Relaxed surfaces of K2Ba5Mg4Mn8As12 (I4/mmm)

Miller indices refer to the conventional cell with roughly a = 4.2 Å, c = 83.0 Å. A slab's termination, or an adsorbate's site, needn't be the most stable one. Unless it was free, the lattice is the bulk crystal's, which may come from another functional.

A (001) slab (12 As, 5 Ba, 2 K, 4 Mg and 8 Mn atoms), relaxed in r2SCAN+rVV10:
31
Lattice="4.2322 0 0 0 4.2322 0 0 0 55.0258" pbc="T T F"
K 0 0 7.859
As 2.116 2.116 9.238
Mn 2.116 0 10.694
Mn 0 2.116 10.694
As 0 0 12.134
Ba 2.116 2.116 13.99
As 0 0 15.842
Mn 2.116 0 17.28
Mn 0 2.116 17.28
As 2.116 2.116 18.718
Ba 0 0 20.575
As 2.116 2.116 22.456
Mg 2.116 0 24.045
Mg 0 2.116 24.045
As 0 0 25.634
Ba 2.116 2.116 27.513
As 0 0 29.392
Mg 2.116 0 30.98
Mg 0 2.116 30.98
As 2.116 2.116 32.57
Ba 0 0 34.451
As 2.116 2.116 36.308
Mn 2.116 0 37.746
Mn 0 2.116 37.746
As 0 0 39.184
Ba 2.116 2.116 41.036
As 0 0 42.892
Mn 2.116 0 44.332
Mn 0 2.116 44.332
As 2.116 2.116 45.787
K 0 0 47.167

A (105) slab (36 As, 15 Ba, 6 K, 12 Mg and 24 Mn atoms), relaxed in r2SCAN+rVV10 with the first 35 atoms held:
93
Lattice="4.2322 0 0 -2.1161 42.8429 0 0 0 28.7105" pbc="T T F"
As 2.116 29.098 12.184
Mn 2.116 20.8 12.253
As 0 4.339 12.425
Mn 0 12.636 12.356
As 0 22.194 12.608
Mn 2.116 5.731 12.78
As 0 39.96 12.769
K 2.116 15.347 13.047
As 2.116 32.719 13.107
Mg 2.116 41.498 13.161
As 0 25.79 13.525
Mg 0 34.258 13.499
Ba 0 8.917 13.592
As 2.116 18.86 13.942
Mn 2.116 27.183 13.88
Ba 2.116 2.016 14.017
Mn 0 20.277 14.304
Mn 2.116 12.114 14.407
Ba 2.116 37.617 14.355
Ba 0 30.375 14.693
Mn 0 5.209 14.831
As 0 13.532 14.768
Ba 2.116 23.474 15.118
As 2.116 6.601 15.186
Mg 0 40.976 15.211
Mg 2.116 33.736 15.55
As 2.116 42.516 15.604
K 0 17.044 15.663
Mn 0 26.66 15.93
As 0 35.275 15.942
As 2.116 10.197 16.102
As 2.116 28.053 16.285
Mn 2.116 19.755 16.354
As 0 3.294 16.526
Mn 0 11.591 16.457
As 2.116 12.019 8.064
As 0 5.093 8.479
Mn 0 13.21 8.489
K 2.116 16.484 8.647
As 0 40.594 8.647
Mg 2.116 41.952 8.784
Mn 2.116 6.297 8.875
As 2.116 33.387 9.006
Mg 0 34.75 9.152
Ba 0 9.94 9.628
As 0 26.582 9.594
As 2.116 19.822 9.883
Mn 2.116 27.784 10.002
Ba 2.116 3.03 10.075
Mn 2.116 13.164 10.319
Mn 0 20.975 10.357
Ba 2.116 38.675 10.37
As 0 14.624 10.589
Mn 0 6.225 10.724
Ba 0 31.444 10.672
Mg 0 41.905 10.921
As 2.116 7.627 11.049
Ba 2.116 24.491 11.128
As 0 0.597 11.209
Mg 2.116 34.69 11.286
K 0 17.96 11.581
As 0 36.231 11.573
Mn 0 27.695 11.85
As 2.116 11.239 12.036
As 0 21.153 16.675
Mn 2.116 4.696 16.86
K 2.116 14.431 17.129
As 0 39.003 17.137
Mg 2.116 40.544 17.425
As 2.116 31.794 17.501
Ba 0 7.901 17.583
As 0 24.765 17.662
Mg 0 33.329 17.789
Ba 2.116 0.948 18.038
Mn 2.116 26.166 17.986
As 2.116 17.767 18.121
Ba 2.116 36.559 18.341
Mn 2.116 11.416 18.353
Mn 0 19.227 18.391
Ba 0 29.361 18.635
Mn 0 4.607 18.708
As 0 12.569 18.828
As 2.116 5.809 19.116
Ba 2.116 22.451 19.083
Mg 0 40.484 19.558
As 2.116 41.847 19.705
Mn 0 26.095 19.836
Mg 2.116 33.282 19.926
K 0 15.908 20.063
As 0 34.64 20.064
Mn 2.116 19.181 20.221
As 2.116 27.299 20.232
As 0 20.372 20.647

A (118) slab (48 As, 20 Ba, 8 K, 16 Mg and 32 Mn atoms), relaxed in r2SCAN+rVV10 with the first 48 atoms held:
124
Lattice="5.9852 0 0 2.9926 43.2072 0 0 0 27.3763" pbc="T T F"
As 5.985 39.744 11.73
Mg 1.496 2.087 11.773
Mg 4.489 2.087 11.773
As 2.993 7.618 11.811
K 2.993 18.845 11.933
Mn 4.489 24.148 11.905
Mn 7.481 24.148 11.905
As 2.993 29.51 11.894
Ba 2.993 41.549 12.25
As 5.985 10.38 12.607
Mn 1.496 15.743 12.596
Mn 4.489 15.743 12.596
K 5.985 21.046 12.568
As 5.985 32.272 12.69
Mg 4.489 37.804 12.728
Mg 7.481 37.804 12.728
As 2.993 0.146 12.771
As 2.993 22.328 12.937
Ba 2.993 12.158 13.12
Ba 2.993 34.057 13.205
Mn 1.496 8.585 13.647
Mn 4.489 8.585 13.647
As 5.985 13.946 13.635
As 5.985 3.199 13.651
As 5.985 25.116 13.741
Mn 4.489 30.477 13.73
Mn 7.481 30.477 13.73
As 5.985 35.863 13.725
Ba 2.993 5.005 14.172
Ba 2.993 26.904 14.257
As 2.993 16.734 14.439
Mg 1.496 1.258 14.648
Mg 4.489 1.258 14.648
As 2.993 38.915 14.606
As 5.985 6.789 14.686
K 5.985 18.016 14.809
Mn 4.489 23.319 14.78
Mn 7.481 23.319 14.78
As 5.985 28.681 14.769
Ba 5.985 40.72 15.126
K 2.993 20.217 15.443
As 2.993 9.551 15.482
Mn 1.496 14.913 15.471
Mn 4.489 14.913 15.471
As 2.993 31.443 15.566
Mg 4.489 36.975 15.603
Mg 7.481 36.975 15.603
As 2.993 42.524 15.646
K 5.986 19.287 7.996
As 5.987 5.74 8.092
As 5.992 26.794 8.134
Mn 7.665 31.941 8.094
Ba 2.995 7.645 8.153
Mn 4.63 32.265 8.181
Ba 3.017 28.39 8.496
As 2.993 18.304 8.681
As 2.994 40.863 8.938
As 5.985 8.249 8.969
Mg 1.397 3.706 9.056
Mg 4.589 3.707 9.056
As 6.009 30.333 9.069
Mn 4.628 25.091 9.197
Mn 7.349 25.088 9.197
Ba 5.985 42.445 9.339
K 2.994 21.756 9.488
As 5.985 1.506 9.599
As 2.993 10.975 9.736
Mn 1.616 16.646 9.835
Mn 4.369 16.646 9.835
As 3.025 33.139 9.92
Mg 4.374 38.939 9.855
Mg 7.599 38.941 9.857
As 5.987 23.145 10.031
Ba 5.986 12.718 10.211
Ba 6.023 34.812 10.396
As 2.994 36.848 10.725
Mn 1.476 9.343 10.809
Mn 4.51 9.343 10.809
As 2.992 14.729 10.773
As 2.995 25.948 10.878
Mn 4.483 31.27 10.891
Mn 7.486 31.321 10.907
As 2.993 4.125 10.973
Ba 5.996 27.78 11.448
Ba 5.985 6.028 11.47
As 5.985 17.552 11.532
As 5.985 21.51 15.844
Ba 5.974 11.282 15.928
Ba 5.985 33.033 15.907
As 2.992 34.936 16.403
Mn 4.485 7.741 16.469
Mn 1.502 7.792 16.485
As 2.99 13.114 16.499
As 2.993 24.333 16.603
Mn 4.509 29.719 16.567
Mn 7.46 29.719 16.567
As 2.991 2.214 16.652
Ba 5.947 4.25 16.98
Ba 5.985 26.344 17.165
As 5.984 15.917 17.346
Mg 1.612 0.122 17.521
Mg 4.371 0.12 17.519
As 2.96 5.923 17.457
Mn 1.616 22.415 17.541
Mn 4.369 22.415 17.541
As 2.992 28.087 17.64
As 5.985 37.556 17.777
K 2.991 17.305 17.889
Ba 2.993 39.824 18.038
Mn 1.357 13.971 18.179
Mn 4.621 13.974 18.179
As 5.961 8.729 18.308
Mg 4.588 35.355 18.321
Mg 7.381 35.355 18.321
As 5.985 30.812 18.407
As 5.984 41.406 18.439
As 2.992 20.758 18.695
Ba 2.968 10.672 18.88
Mn 1.355 6.797 19.196
As 5.978 12.268 19.242
Ba 2.99 31.417 19.223
Mn 4.306 7.121 19.282
As 5.984 33.321 19.284
K 5.985 19.775 19.381

A (107) slab (36 As, 15 Ba, 6 K, 12 Mg and 24 Mn atoms), relaxed in r2SCAN+rVV10 with the first 35 atoms held:
93
Lattice="4.2322 0 0 -2.1161 44.0793 0 0 0 28.0847" pbc="T T F"
As 2.116 15.486 11.886
As 2.116 3.166 11.984
As 0 22.425 12.115
As 0 10.104 12.213
As 2.116 29.363 12.344
Mn 0 16.864 12.378
Mn 2.116 23.779 12.598
As 0 36.604 12.68
Mg 0 30.86 12.878
As 2.116 43.827 13.011
As 2.116 6.661 13.231
Mg 2.116 38.099 13.214
K 0 13.518 13.431
Mn 2.116 1.101 13.494
Ba 2.116 19.972 13.486
Mn 0 8.015 13.714
Ba 0 26.882 13.705
Ba 2.116 34.124 14.042
Mn 2.116 16.153 14.371
Ba 0 41.366 14.38
Ba 0 4.197 14.598
Mn 0 23.068 14.591
K 2.116 10.65 14.654
As 0 17.508 14.854
Mg 2.116 30.148 14.871
As 2.116 24.421 15.074
Mg 0 37.388 15.207
As 0 31.644 15.404
Mn 0 0.39 15.487
Mn 2.116 7.304 15.707
As 2.116 38.885 15.741
As 2.116 14.064 15.872
As 2.116 1.743 15.97
As 0 21.003 16.101
As 0 8.682 16.199
As 2.116 17.442 7.937
As 0 23.625 8.275
As 2.116 30.42 8.321
Mn 0 18.384 8.623
Mg 0 31.763 8.595
As 0 37.619 8.634
Mn 2.116 24.779 8.799
Mg 2.116 38.958 8.895
K 0 15.205 9.098
As 0 0.897 9.165
As 2.116 7.825 9.372
Ba 2.116 21.395 9.564
Mn 2.116 2.049 9.687
Ba 0 28.329 9.794
Mn 0 8.911 9.968
Ba 2.116 35.547 10.172
K 2.116 11.786 10.354
Mn 2.116 17.698 10.457
Ba 0 42.748 10.547
Mn 0 24.495 10.636
Ba 0 5.553 10.745
Mg 2.116 31.499 10.715
As 0 19.013 11.044
Mg 0 38.714 11.02
As 2.116 25.866 11.095
As 0 33.007 11.149
As 2.116 40.22 11.448
Mn 0 1.795 11.513
Mn 2.116 8.694 11.75
Mn 0 15.475 16.335
Mn 2.116 22.374 16.572
As 2.116 28.028 16.637
As 0 35.241 16.936
As 2.116 5.155 17.041
As 2.116 42.382 16.99
Mg 0 29.533 17.064
Ba 2.116 18.615 17.34
Mg 2.116 36.749 17.37
Mn 0 43.753 17.448
Ba 0 25.5 17.538
Mn 0 6.471 17.627
K 0 12.383 17.731
Ba 2.116 32.701 17.913
Mn 2.116 15.258 18.116
Ba 0 39.919 18.291
Mn 0 22.119 18.397
Ba 0 2.774 18.521
As 0 16.344 18.712
As 2.116 23.272 18.92
K 2.116 8.963 18.986
Mg 2.116 29.29 19.19
Mn 2.116 43.469 19.286
Mn 2.116 5.784 19.462
As 0 30.629 19.45
Mg 0 36.485 19.49
As 2.116 0.543 19.81
As 2.116 37.828 19.764
As 0 6.726 20.148

A (105) slab (36 As, 15 Ba, 6 K, 12 Mg and 24 Mn atoms, net moment 0.5 μB), relaxed in r2SCAN+rVV10 with the first 35 atoms held:
93
Lattice="4.2322 0 0 -2.1161 42.8429 0 0 0 28.2064" pbc="T T F"
As 2.116 29.098 11.932
Mn 2.116 20.8 12.001
Mn 0 12.636 12.104
As 0 4.339 12.173
As 0 22.194 12.356
Mn 2.116 5.731 12.528
As 0 39.96 12.516
K 2.116 15.347 12.795
As 2.116 32.719 12.855
Mg 2.116 41.498 12.909
Mg 0 34.258 13.247
Ba 0 8.917 13.34
As 0 25.79 13.273
Mn 2.116 27.183 13.628
As 2.116 18.86 13.69
Ba 2.116 2.016 13.765
Mn 0 20.277 14.052
Ba 2.116 37.617 14.103
Mn 2.116 12.114 14.155
Ba 0 30.375 14.441
As 0 13.532 14.516
Mn 0 5.209 14.579
As 2.116 6.601 14.934
Ba 2.116 23.474 14.866
Mg 0 40.976 14.959
Mg 2.116 33.736 15.298
K 0 17.044 15.411
As 2.116 42.516 15.352
Mn 0 26.66 15.678
As 0 35.275 15.69
As 2.116 10.197 15.85
As 2.116 28.053 16.033
Mn 2.116 19.755 16.102
Mn 0 11.591 16.205
As 0 3.294 16.274
As 0 5.103 8.207
Mn 2.116 21.686 8.231
As 0 22.89 8.272
K 2.116 16.427 8.447
As 0 40.586 8.39
Mg 2.116 41.941 8.523
Mn 2.116 6.299 8.594
As 2.116 33.385 8.753
Mg 0 34.743 8.903
As 0 26.839 9.244
Ba 0 9.902 9.537
As 2.116 19.67 9.672
Mn 2.116 27.929 9.719
Ba 2.116 3.009 9.83
Mn 0 21.081 10.012
Ba 2.116 38.661 10.121
Mn 2.116 13.203 10.189
As 0 14.515 10.252
Ba 0 31.41 10.388
Mn 0 6.209 10.468
Ba 2.116 24.457 10.492
Mg 0 41.897 10.664
As 2.116 7.643 10.76
As 0 0.597 10.942
Mg 2.116 34.684 11.035
K 0 17.959 11.349
As 0 36.231 11.324
Mn 0 27.707 11.601
As 2.116 11.23 11.742
As 0 21.161 16.465
Mn 2.116 4.684 16.605
K 2.116 14.432 16.857
As 0 39.003 16.882
Mg 2.116 40.55 17.172
As 2.116 31.794 17.265
As 0 24.748 17.447
Mg 0 33.337 17.543
Ba 0 7.934 17.715
Mn 2.116 26.182 17.739
Ba 2.116 0.981 17.818
As 2.116 17.877 17.955
Mn 0 19.188 18.017
Ba 2.116 36.573 18.086
Mn 2.116 11.31 18.194
Ba 0 29.382 18.377
Mn 0 4.462 18.487
As 0 12.721 18.534
Ba 2.116 22.489 18.67
As 2.116 5.553 18.963
Mg 0 40.491 19.304
As 2.116 41.849 19.453
Mn 0 26.092 19.613
Mg 2.116 33.293 19.684
K 0 15.964 19.759
As 0 34.648 19.817
As 2.116 9.501 19.935
Mn 0 10.705 19.976
As 2.116 27.289 19.999

A (103) slab (36 As, 15 Ba, 6 K, 12 Mg and 24 Mn atoms), relaxed in r2SCAN+rVV10 with the first 43 atoms held:
93
Lattice="4.2322 0 0 -2.1161 41.9985 0 0 0 29.8764" pbc="T T F"
As 2.116 22.651 12.175
Mn 2.116 9.472 12.301
Mg 2.116 37.613 12.323
Mn 0 24.097 12.396
As 0 39.182 12.563
Ba 0 12.721 12.798
Ba 2.116 27.358 12.895
As 2.116 0.897 13.13
Mn 2.116 15.982 13.296
Mg 0 2.467 13.37
Mn 0 30.608 13.392
As 0 17.429 13.518
As 2.116 32.028 13.609
Ba 2.116 5.895 13.895
K 0 21.012 14.065
As 2.116 35.722 14.174
Mn 0 9.152 14.393
Mg 0 37.293 14.414
Mn 2.116 23.777 14.488
As 2.116 10.572 14.61
As 0 25.199 14.706
Ba 2.116 40.719 14.938
As 2.116 14.241 15.171
As 0 28.867 15.267
Mn 0 15.663 15.388
Mg 2.116 2.147 15.462
Mn 2.116 30.288 15.484
As 0 3.718 15.702
K 2.116 18.428 15.811
Ba 0 33.544 15.982
As 0 7.411 16.267
As 2.116 22.011 16.359
Mn 2.116 8.832 16.484
Mg 2.116 36.973 16.506
Mn 0 23.457 16.58
As 0 38.543 16.746
Ba 0 12.081 16.981
Ba 2.116 26.719 17.079
As 2.116 0.257 17.314
Mn 2.116 15.343 17.48
Mg 0 1.827 17.554
Mn 0 29.968 17.576
As 0 16.789 17.701
As 0 8.421 8.064
Mn 2.116 9.644 8.336
As 2.116 1.098 8.963
Mg 0 2.464 8.955
Ba 0 13.334 9.028
Mn 2.116 16.912 9.312
As 0 18.149 9.313
K 0 21.964 9.567
Ba 2.116 6.477 9.887
As 2.116 36.178 10.12
Mn 0 9.726 10.216
Mg 0 37.527 10.202
As 2.116 11.199 10.355
As 0 25.809 10.564
Mn 2.116 24.658 10.664
As 2.116 14.922 10.922
Ba 2.116 41.399 10.906
Mg 2.116 2.635 11.097
As 0 4.202 11.2
Mn 0 16.398 11.173
As 0 29.487 11.176
Mn 2.116 30.629 11.512
K 2.116 19.238 11.642
Ba 0 34.225 11.853
As 0 8.03 12.108
As 2.116 31.41 17.768
Ba 2.116 5.214 18.023
K 0 20.202 18.235
Mn 0 8.811 18.365
As 2.116 9.953 18.7
Mn 2.116 23.042 18.703
As 2.116 35.238 18.676
Mg 0 36.805 18.78
As 0 24.518 18.954
Ba 2.116 40.039 18.97
Mn 0 14.782 19.212
As 2.116 13.631 19.312
As 0 28.24 19.521
Mg 2.116 1.913 19.675
Mn 2.116 29.713 19.66
As 0 3.262 19.757
Ba 0 32.963 19.989
K 2.116 17.476 20.31
As 2.116 21.29 20.564
Mn 0 22.527 20.564
Ba 2.116 26.106 20.849
Mg 2.116 36.976 20.921
As 0 38.341 20.913
Mn 0 29.796 21.54
As 2.116 31.019 21.812

A (118) slab (48 As, 20 Ba, 8 K, 16 Mg and 32 Mn atoms, net moment 1.8 μB), relaxed in r2SCAN+rVV10 with the first 54 atoms held:
124
Lattice="5.9852 0 0 2.9926 43.2072 0 0 0 29.4752" pbc="T T F"
Ba 2.993 1.689 12.34
Ba 2.993 23.587 12.425
As 2.993 13.417 12.607
As 2.993 35.599 12.774
Mg 4.489 41.148 12.817
Mg 7.481 41.148 12.817
As 5.985 3.473 12.855
Mn 1.496 20.003 12.949
Mn 4.489 20.003 12.949
As 5.985 25.365 12.938
K 5.985 14.7 12.977
Ba 5.985 37.404 13.294
Mn 1.496 11.597 13.64
Mn 4.489 11.597 13.64
K 2.993 16.9 13.612
As 2.993 6.235 13.651
As 2.993 28.127 13.734
Mg 4.489 33.659 13.772
Mg 7.481 33.659 13.772
As 2.993 39.208 13.815
As 5.985 18.182 13.981
Ba 5.985 8.013 14.163
Ba 5.985 29.911 14.249
Mn 1.496 4.439 14.69
Mn 4.489 4.439 14.69
As 2.993 9.8 14.679
As 5.985 42.261 14.695
As 2.993 20.97 14.785
Mn 4.489 26.332 14.774
Mn 7.481 26.332 14.774
As 2.993 31.717 14.769
Ba 5.985 0.859 15.215
Ba 5.985 22.758 15.301
As 5.985 12.588 15.483
As 5.985 34.77 15.649
As 2.993 2.644 15.73
Mg 4.489 40.319 15.692
Mg 7.481 40.319 15.692
Mn 1.496 19.174 15.824
Mn 4.489 19.174 15.824
As 2.993 24.536 15.813
K 2.993 13.871 15.853
Ba 2.993 36.574 16.17
As 5.985 5.406 16.526
Mn 1.496 10.768 16.515
Mn 4.489 10.768 16.515
K 5.985 16.071 16.487
As 5.985 27.298 16.61
Mg 4.489 32.83 16.647
Mg 7.481 32.83 16.647
As 5.985 38.379 16.69
As 2.993 17.353 16.857
Ba 2.993 7.183 17.039
Ba 2.993 29.082 17.124
As 2.99 8.071 8.118
Ba 5.968 9.866 8.504
As 2.992 0.899 8.939
Mn 1.638 6.334 9.142
Mn 4.365 6.325 9.134
As 3.049 11.443 9.08
Ba 5.985 2.487 9.448
K 2.871 15.198 9.427
As 5.853 13.876 9.717
K 5.882 19.397 9.878
As 5.985 36.576 9.906
Mg 4.605 42.234 9.93
Mg 7.365 42.234 9.929
As 2.995 4.376 9.984
Ba 2.992 38.133 10.422
Mn 4.436 12.347 10.802
As 5.986 7.075 10.86
Mn 1.485 12.315 10.857
Mg 4.603 34.714 10.903
Mg 7.367 34.714 10.903
As 5.985 40.162 10.852
As 5.987 28.95 10.98
As 2.868 19.117 11.191
Ba 2.979 8.922 11.393
Ba 2.993 30.564 11.397
Mn 1.501 5.256 11.835
Mn 4.484 5.259 11.836
As 5.985 32.638 11.81
As 2.993 43.088 11.786
As 5.953 10.577 11.891
Mn 4.612 27.26 12.047
Mn 7.355 27.258 12.048
As 6.068 21.827 12.123
Mn 1.377 3.515 17.422
Mn 4.609 3.515 17.422
As 5.983 8.943 17.522
Mn 4.475 25.539 17.612
Mn 7.492 25.536 17.611
As 5.978 20.139 17.696
As 5.985 30.898 17.688
As 2.993 41.341 17.654
Ba 2.992 0.2 18.067
Ba 2.987 21.894 18.075
As 2.978 11.766 18.42
As 5.985 1.824 18.475
As 5.982 23.756 18.644
As 2.993 33.832 18.604
Mg 4.375 39.266 18.562
Mg 7.596 39.266 18.562
Mn 1.502 18.341 18.652
Mn 4.484 18.327 18.678
K 5.948 12.997 19.003
Ba 5.985 35.854 19.044
Mn 4.312 9.722 19.221
Mn 1.442 9.989 19.321
As 2.99 26.509 19.431
Mg 4.372 31.771 19.537
Mg 7.599 31.771 19.538
As 2.993 37.406 19.56
K 2.995 15.137 19.695
As 5.973 16.481 19.794
Ba 5.985 28.351 20.021
Mn 4.355 24.612 20.321
Mn 7.607 24.613 20.319
As 3.008 19.38 20.513
As 2.993 29.91 20.549
Ba 5.977 21.374 21.057
Mn 1.416 17.742 21.347
As 2.987 22.925 21.398
Mn 4.657 17.809 21.566
